Relaxed structures: P-3m1 Ta2C(0001) on Pnma NiSi(011)

4 cells of Ta2C(0001) on 1 of NiSi(011), with [1-100] along [100]; the film is strained by +4.5% and −4.9% in the plane and +0.5% along its normal. The learned potential PET-MAD placed the film on the substrate, for up to three pairs of terminations. DFT then relaxed up to 6 Å on each side of the interface, with the rest of the substrate held and the rest of the film rigid, and the same atoms of each slab alone.

The interface (12 C, 20 Ni, 20 Si and 24 Ta atoms), relaxed in r2SCAN+rVV10:
76
Lattice="5.109 0 0 0 6.486 0 0 0 40.32" pbc="T T F"
Si 0.875 1.439 6.66
Si 1.681 4.678 6.651
Ni 2.554 0.145 7.383
Ni 5.108 3.39 7.382
Ni 2.486 2.756 7.629
Ni 0.07 5.998 7.622
Si 4.177 1.446 8.305
Si 3.487 4.692 8.302
Si 0.937 2.918 9.367
Si 1.618 6.159 9.366
Ni 2.607 1.607 10.1
Ni 5.057 4.851 10.101
Ni 0.027 1.036 10.427
Ni 2.529 4.28 10.431
Si 4.188 2.966 11.212
Si 3.477 6.21 11.21
Si 1.64 1.331 12.153
Si 0.914 4.574 12.153
Ni 5.068 0.033 12.929
Ni 2.595 3.276 12.929
Ni 0.041 2.69 13.28
Ni 2.513 5.933 13.28
Si 3.469 1.392 14.056
Si 4.195 4.635 14.056
Si 1.639 3.04 15.019
Si 0.918 6.284 15.017
Ni 5.075 1.734 15.785
Ni 2.593 4.979 15.785
Ni 2.517 1.158 16.142
Ni 0.043 4.405 16.14
Si 3.491 3.103 16.941
Si 4.183 6.344 16.947
Si 0.944 1.505 17.881
Si 1.612 4.741 17.879
Ni 2.559 0.201 18.772
Ni 5.107 3.448 18.781
Ni 2.47 2.819 18.992
Ni 0.094 6.058 19.003
Si 4.221 1.517 19.48
Si 3.428 4.762 19.5
Ta 1.259 1.494 21.239
Ta 1.262 4.719 21.239
Ta 3.842 3.11 21.438
Ta 3.843 6.365 21.439
C 2.084 3.118 22.58
C 4.688 4.74 22.616
C 2.076 6.343 22.569
C 4.7 1.491 22.66
Ta 2.916 1.491 23.826
Ta 2.931 4.734 23.838
Ta 0.394 3.115 23.864
Ta 0.396 6.353 23.864
Ta 1.11 1.489 26.28
Ta 3.664 3.11 26.28
Ta 1.11 4.732 26.28
Ta 3.664 6.353 26.28
C 4.512 1.489 27.542
C 1.957 3.111 27.542
C 4.512 4.732 27.542
C 1.957 6.354 27.542
Ta 2.805 1.488 28.804
Ta 0.251 3.11 28.804
Ta 2.805 4.731 28.804
Ta 0.251 6.353 28.804
Ta 1.003 1.489 31.215
Ta 3.558 3.11 31.215
Ta 1.003 4.732 31.215
Ta 3.558 6.353 31.215
C 4.399 1.491 32.475
C 1.845 3.113 32.475
C 4.399 4.734 32.475
C 1.845 6.356 32.475
Ta 2.697 1.492 33.748
Ta 0.142 3.114 33.748
Ta 2.697 4.735 33.748
Ta 0.142 6.357 33.748

The strained slab of P-3m1 Ta2C(0001) alone (12 C and 24 Ta atoms), relaxed in r2SCAN+rVV10:
36
Lattice="5.109 0 0 0 6.486 0 0 0 25.6" pbc="T T F"
Ta 1.354 1.483 6.617
Ta 3.909 3.105 6.617
Ta 1.354 4.726 6.617
Ta 3.909 6.348 6.617
C 4.744 1.483 7.839
C 2.19 3.105 7.839
C 4.744 4.726 7.839
C 2.19 6.348 7.839
Ta 3.023 1.483 9.091
Ta 0.469 3.105 9.091
Ta 3.023 4.726 9.091
Ta 0.469 6.348 9.091
Ta 1.188 1.483 11.539
Ta 3.742 3.104 11.539
Ta 1.188 4.726 11.539
Ta 3.742 6.348 11.539
C 4.59 1.484 12.801
C 2.035 3.105 12.801
C 4.59 4.726 12.801
C 2.035 6.348 12.801
Ta 2.883 1.482 14.063
Ta 0.329 3.104 14.063
Ta 2.883 4.725 14.063
Ta 0.329 6.347 14.063
Ta 1.081 1.483 16.474
Ta 3.635 3.104 16.474
Ta 1.081 4.726 16.474
Ta 3.635 6.347 16.474
C 4.477 1.485 17.734
C 1.923 3.107 17.734
C 4.477 4.728 17.734
C 1.923 6.35 17.734
Ta 2.775 1.486 19.007
Ta 0.22 3.108 19.007
Ta 2.775 4.729 19.007
Ta 0.22 6.351 19.007
